Relaxed crystal structures

Ta2O5 (C2221), relaxed in r2SCAN:
{"group": "C222_1", "cell": {"a": 6.04, "b": 8.681, "c": 6.529}, "sites": [["Ta", "4a", 0.0616, 0, 0], ["Ta", "4b", 0, 0.3808, 0.25], ["O", "4a", 0.4046, 0, 0], ["O", "8c", 0.0667, 0.2177, 0.0632], ["O", "8c", 0.1912, 0.0399, 0.7019]]}

Ta2O5 (I41/amd), relaxed in r2SCAN:
{"group": "I4_1/amd", "origin": 1, "cell": {"a": 3.851, "c": 26.045}, "sites": [["Ta", "8e", 0, 0, 0.0729], ["O", "4a", 0, 0, 0], ["O", "8e", 0, 0, 0.157], ["O", "8e", 0, 0, 0.3237]]}

Ta2O5 (C2/m), relaxed in r2SCAN:
{"group": "C2/m", "cell": {"a": 12.997, "b": 3.836, "c": 3.879, "beta": 90.36}, "sites": [["Ta", "4i", 0.1459, 0, 0.0294], ["O", "2a", 0, 0, 0], ["O", "4i", 0.3148, 0, 0.9983], ["O", "4i", 0.1491, 0, 0.508]]}

Ta2O5 (Pnma), relaxed in r2SCAN:
{"group": "Pnma", "cell": {"a": 5.528, "b": 12.577, "c": 4.87}, "sites": [["Ta", "8d", 0.1704, 0.1091, 0.0042], ["O", "4c", 0.1271, 0.25, 0.1425], ["O", "8d", 0.4452, 0.1373, 0.8025], ["O", "8d", 0.1526, 0.9544, 0.8203]]}

Ta2O5 (Pbam), relaxed in r2SCAN:
{"group": "Pbam", "cell": {"a": 6.21, "b": 7.328, "c": 3.788}, "sites": [["Ta", "4g", 0.2245, 0.1191, 0], ["O", "2c", 0, 0.5, 0], ["O", "4g", 0.8896, 0.1401, 0], ["O", "4h", 0.1985, 0.1566, 0.5]]}

La2Ta12O33 (Cmmm), relaxed in r2SCAN:
{"group": "Cmmm", "cell": {"a": 28.889, "b": 3.883, "c": 11.683}, "sites": [["La", "4l", 0, 0.5, 0.172], ["Ta", "4g", 0.0737, 0, 0], ["Ta", "8o", 0.0708, 0, 0.339], ["Ta", "4g", 0.2046, 0, 0], ["Ta", "8o", 0.2031, 0, 0.3334], ["O", "2a", 0, 0, 0], ["O", "4k", 0, 0, 0.3188], ["O", "4g", 0.4371, 0, 0], ["O", "8o", 0.4345, 0, 0.3197], ["O", "8o", 0.0626, 0, 0.1637], ["O", "4h", 0.0661, 0, 0.5], ["O", "4g", 0.1386, 0, 0], ["O", "8o", 0.1375, 0, 0.3315], ["O", "8o", 0.2048, 0, 0.166], ["O", "4h", 0.2041, 0, 0.5], ["O", "4g", 0.2791, 0, 0], ["O", "8o", 0.2794, 0, 0.3332]]}

Ta2O5 (P42/mmc), relaxed in r2SCAN:
{"group": "P4_2/mmc", "cell": {"a": 3.852, "c": 26.033}, "sites": [["Ta", "4i", 0, 0.5, 0.073], ["Ta", "4g", 0, 0, 0.1771], ["O", "2c", 0, 0.5, 0], ["O", "2e", 0, 0, 0.25], ["O", "4i", 0, 0.5, 0.1572], ["O", "4g", 0, 0, 0.0925], ["O", "4h", 0.5, 0.5, 0.0749], ["O", "4i", 0, 0.5, 0.3238]]}

Ta2O5 (I4/mmm), relaxed in r2SCAN:
{"group": "I4/mmm", "cell": {"a": 20.409, "c": 3.808}, "sites": [["Ta", "8i", 0.1315, 0, 0], ["Ta", "16l", 0.2665, 0.1353, 0], ["Ta", "8i", 0.4006, 0, 0], ["O", "8h", 0.0699, 0.0699, 0], ["O", "8h", 0.2063, 0.2063, 0], ["O", "16l", 0.21, 0.069, 0], ["O", "16l", 0.3476, 0.069, 0], ["O", "8j", 0.3553, 0.5, 0], ["O", "16l", 0.21, 0.3512, 0], ["O", "8j", 0.0662, 0.5, 0]]}
